Relaxed structures: Ru(0001) on MgO(110) (rock salt structure)

The metal film is strained to fit the substrate, and the learned potential PET-MAD placed it. DFT then relaxed the substrate's upper half and the film's two nearest planes, with the rest of the film rigid.

The substrate's slab alone (30 Mg and 30 O atoms), relaxed in r2SCAN+rVV10:
60
Lattice="2.9665 4.1952 0 -8.8994 8.3904 0 0 0 26.9835" pbc="T T F"
O -0.003 2.1 5.5
O -5.936 6.295 5.5
O -2.969 6.295 5.5
O -0.003 6.295 5.5
O -5.936 10.49 5.5
Mg -2.969 4.195 5.569
Mg -0.002 4.195 5.569
Mg 2.964 4.195 5.569
Mg -5.935 8.39 5.569
Mg -2.969 8.39 5.569
Mg -1.484 2.097 6.871
Mg 1.482 2.097 6.871
O -1.485 4.196 6.916
O 1.481 4.196 6.916
Mg -4.451 6.293 6.871
Mg -1.484 6.293 6.871
O -7.418 8.391 6.916
O -4.451 8.391 6.916
O -1.485 8.391 6.916
Mg -4.451 10.488 6.871
Mg 0 0 8.44
O 0 2.098 8.44
Mg -2.966 4.195 8.44
Mg 0 4.195 8.44
O -5.933 6.293 8.44
O -2.966 6.293 8.44
O 0 6.293 8.44
Mg -5.933 8.39 8.44
Mg -2.966 8.39 8.44
O -5.933 10.488 8.44
Mg -1.484 2.098 9.87
Mg 1.482 2.098 9.87
O -1.484 4.195 9.888
O 1.482 4.195 9.888
Mg -4.451 6.293 9.87
Mg -1.484 6.293 9.87
O -7.417 8.39 9.888
O -4.451 8.39 9.888
O -1.484 8.39 9.888
Mg -4.451 10.488 9.87
O -0.002 2.098 11.402
O -5.935 6.293 11.402
O -2.968 6.293 11.402
O -0.002 6.293 11.402
O -5.935 10.488 11.402
Mg -2.968 4.195 11.456
Mg -0.002 4.195 11.456
Mg 2.965 4.195 11.456
Mg -5.935 8.39 11.456
Mg -2.968 8.39 11.456
Mg -1.485 2.098 12.739
Mg 1.481 2.098 12.739
Mg -4.452 6.293 12.739
Mg -1.485 6.293 12.739
Mg -4.452 10.488 12.739
O -1.485 4.195 12.82
O 1.481 4.195 12.82
O -7.418 8.39 12.82
O -4.451 8.39 12.82
O -1.485 8.39 12.82

The strained film alone (40 Ru atoms), relaxed in r2SCAN+rVV10:
40
Lattice="2.9665 4.1952 0 -8.8994 8.3904 0 0 0 26.9835" pbc="T T F"
Ru -0.305 2.856 15.121
Ru -2.975 3.275 15.121
Ru 1.178 4.953 15.121
Ru -1.492 5.373 15.121
Ru -4.162 5.792 15.121
Ru -2.679 7.89 15.121
Ru -5.348 8.309 15.121
Ru -8.018 8.729 15.121
Ru -3.865 10.407 15.121
Ru -6.535 10.826 15.121
Ru -0.354 1.296 17.178
Ru 1.129 3.394 17.178
Ru -1.54 3.813 17.178
Ru -4.21 4.233 17.178
Ru -0.057 5.911 17.178
Ru -2.727 6.33 17.178
Ru -5.397 6.75 17.178
Ru -3.914 8.848 17.178
Ru -6.584 9.267 17.178
Ru -5.1 11.365 17.178
Ru -0.302 2.846 19.315
Ru -2.971 3.266 19.315
Ru 1.182 4.944 19.315
Ru -1.488 5.363 19.315
Ru -4.158 5.783 19.315
Ru -2.675 7.88 19.315
Ru -5.345 8.3 19.315
Ru -8.014 8.719 19.315
Ru -3.861 10.398 19.315
Ru -6.531 10.817 19.315
Ru -0.401 1.308 21.443
Ru 1.083 3.405 21.443
Ru -1.587 3.825 21.443
Ru -4.257 4.245 21.443
Ru -0.104 5.923 21.443
Ru -2.774 6.342 21.443
Ru -5.444 6.762 21.443
Ru -3.96 8.859 21.443
Ru -6.63 9.279 21.443
Ru -5.147 11.376 21.443
